Relaxed surfaces of BeP2 (C2/c)

Miller indices refer to the conventional cell with roughly a = 10.0 Å, b = 10.0 Å, c = 7.9 Å, beta = 108.5°. A slab's termination, or an adsorbate's site, needn't be the most stable one. Unless it was free, the lattice is the bulk crystal's, which may come from another functional.

A (111) slab (24 Be and 48 P atoms), relaxed in r2SCAN+rVV10:
72
Lattice="7.0849 0 0 -1.7671 11.6028 0 0 0 27.2157" pbc="T T F"
P 2.638 9.003 7.067
P 0.938 7.733 7.725
P 4.36 7.753 7.69
Be -0.891 8.866 7.68
Be 4.396 5.558 7.836
P 2.649 2.277 7.889
P 6.205 2.309 7.89
Be 0.912 5.532 7.851
P 2.672 4.456 8.293
P 6.179 4.512 8.302
Be 2.658 10.707 8.767
P -0.877 10.757 8.813
P 4.43 1.419 8.915
Be 0.887 1.479 8.935
P 0.887 7.985 9.924
P 4.44 8.009 9.886
P 0.919 10.174 10.004
P 4.403 10.188 9.986
P 6.232 5.046 10.471
P 2.63 5.053 10.458
Be -0.902 7.185 10.723
Be 2.687 7.208 10.733
Be 4.426 1.997 11.015
P 0.894 1.975 11.073
P 4.427 4.127 11.331
Be 0.892 4.096 11.363
P 2.694 1.179 12.091
P 6.167 1.195 12.069
Be 0.861 10.628 12.118
Be 4.458 10.647 12.093
P -0.852 7.655 12.824
P 2.629 7.67 12.823
P -0.901 9.845 13.025
P 2.679 9.868 12.99
P 0.891 4.736 13.409
Be 4.426 4.747 13.382
Be 0.892 6.856 13.834
P 4.427 6.867 13.807
P 2.639 1.735 14.225
P 6.219 1.758 14.19
P 2.689 3.933 14.393
P 6.17 3.947 14.392
Be 0.86 0.956 15.122
Be 4.457 0.975 15.098
P -0.849 10.407 15.147
P 2.624 10.424 15.125
P 0.89 7.476 15.885
Be 4.426 7.507 15.853
P 4.424 9.627 16.143
Be 0.892 9.606 16.201
Be 2.631 4.395 16.482
Be 6.22 4.417 16.493
P -0.915 6.557 16.745
P 2.688 6.549 16.758
P 0.915 1.415 17.23
P 4.399 1.429 17.212
P 0.877 3.594 17.33
P 4.431 3.618 17.292
Be 4.431 10.124 18.28
P 0.887 10.184 18.3
P 6.195 0.846 18.403
Be 2.659 0.896 18.449
P -0.861 7.091 18.914
P 2.646 7.147 18.923
P -0.888 9.293 19.326
P 2.669 9.326 19.327
Be 0.922 6.045 19.379
Be 4.406 6.071 19.365
Be 6.209 2.737 19.535
P 0.958 3.85 19.525
P 4.38 3.87 19.491
P 2.679 2.6 20.149

A (10-1) slab (24 Be and 48 P atoms), relaxed in r2SCAN+rVV10:
72
Lattice="10.0193 0 0 0 10.6228 0 0 0 24.3532" pbc="T T F"
P 1.817 2.636 6.725
P 3.193 7.948 6.725
P 3.281 0.999 6.759
P 1.729 6.31 6.759
Be 2.741 4.504 7.192
Be 2.269 9.816 7.192
P 9.234 0.862 8.49
P 0.575 2.59 8.532
P 4.382 4.511 8.548
P 5.795 6.173 8.49
P 4.435 7.901 8.532
P 0.628 9.823 8.548
P 4.371 0.902 8.664
P 0.639 6.213 8.664
Be 9.648 4.368 8.938
Be 5.381 9.679 8.938
Be 5.363 2.732 9.012
Be 9.666 8.043 9.012
Be 1.785 2.625 10.314
Be 3.225 7.937 10.314
Be 8.192 0.9 10.385
P 6.931 2.628 10.408
P 3.119 4.36 10.416
P 8.13 4.473 10.405
Be 6.837 6.211 10.385
P 8.098 7.939 10.408
P 1.89 9.672 10.416
P 6.899 9.785 10.405
P 3.064 0.912 10.459
P 1.946 6.223 10.459
P 9.388 0.874 12.124
P 5.641 6.186 12.124
Be 4.378 0.827 12.162
P 0.664 2.646 12.177
P 5.588 2.646 12.177
P 9.388 4.418 12.229
Be 4.378 4.466 12.191
Be 0.632 6.138 12.162
P 4.345 7.958 12.177
P 9.441 7.958 12.177
P 5.641 9.73 12.229
Be 0.632 9.777 12.191
P 8.13 0.819 13.948
P 3.119 0.933 13.937
P 6.931 2.665 13.945
P 3.064 4.381 13.894
P 6.899 6.131 13.948
P 1.89 6.244 13.937
P 8.098 7.977 13.945
P 1.946 9.692 13.894
Be 1.785 2.668 14.039
Be 8.192 4.393 13.968
Be 3.225 7.979 14.039
Be 6.837 9.704 13.968
Be 5.363 2.561 15.342
Be 9.666 7.873 15.342
Be 9.648 0.925 15.416
Be 5.381 6.237 15.416
P 4.371 4.391 15.689
P 0.639 9.702 15.689
P 4.382 0.782 15.805
P 0.575 2.703 15.821
P 0.628 6.093 15.805
P 4.435 8.014 15.821
P 9.234 4.431 15.863
P 5.795 9.742 15.863
Be 2.741 0.789 17.161
Be 2.269 6.1 17.161
P 1.817 2.657 17.628
P 3.281 4.294 17.594
P 3.193 7.968 17.628
P 1.729 9.606 17.594

A (11-1) slab (24 Be and 48 P atoms), relaxed in r2SCAN+rVV10 with the first 24 atoms held:
72
Lattice="7.0849 0 0 -1.7664 9.1956 0 0 0 28.8899" pbc="T T F"
P 2.693 1.53 12.6
P 6.168 1.55 12.612
Be 0.894 4.522 12.612
P 4.422 4.563 12.634
Be -0.901 7.698 12.672
Be 2.682 7.719 12.687
P -0.851 5.617 13.319
P 2.625 5.637 13.333
P 0.895 2.539 13.371
Be 4.424 2.58 13.406
P 0.876 8.652 13.351
P 4.447 8.68 13.37
Be 0.894 2.518 15.483
P 4.423 2.559 15.519
P -0.896 5.613 15.52
P 2.676 5.642 15.539
P 0.926 8.657 15.557
P 4.403 8.676 15.571
Be 0.87 6.574 16.203
Be 4.453 6.595 16.218
P 0.896 0.535 16.256
Be 4.424 0.576 16.278
P 6.235 3.548 16.278
P 2.625 3.569 16.29
P -0.929 5.683 6.659
P 2.697 5.653 6.659
P 4.415 8.719 6.656
Be 0.888 8.644 7.244
Be 0.869 2.617 7.337
Be 4.438 2.627 7.338
P 0.891 6.598 7.485
Be 4.419 6.722 7.513
P 0.841 0.509 7.558
P 4.459 0.524 7.581
P 2.645 3.672 7.571
P 6.204 3.705 7.558
Be 0.891 6.624 9.641
P 4.422 6.651 9.659
P 0.866 0.486 9.778
P 4.445 0.522 9.806
P 2.691 3.547 9.811
P 6.17 3.562 9.806
Be 2.631 1.461 10.436
Be 6.223 1.483 10.461
P 0.893 4.643 10.467
Be 4.424 4.686 10.491
P -0.858 7.609 10.49
P 2.63 7.632 10.503
Be 0.894 0.412 18.398
P 4.425 0.455 18.423
Be 6.18 3.615 18.428
P 0.922 6.662 18.387
P 4.41 6.685 18.4
Be 2.687 3.637 18.454
P 6.233 1.536 19.084
P 2.627 1.551 19.079
P 0.873 4.576 19.084
P 4.452 4.612 19.112
P -0.87 7.642 19.231
Be 2.661 7.67 19.249
P 2.673 1.426 21.318
P 6.199 1.394 21.332
P 0.859 4.574 21.309
P 4.477 4.589 21.332
Be -0.868 7.572 21.377
P 2.66 7.696 21.405
Be 0.88 2.471 21.552
Be 4.449 2.481 21.553
Be 2.664 5.65 21.646
P -0.863 5.574 22.234
P 0.855 8.64 22.231
P 4.481 8.61 22.231
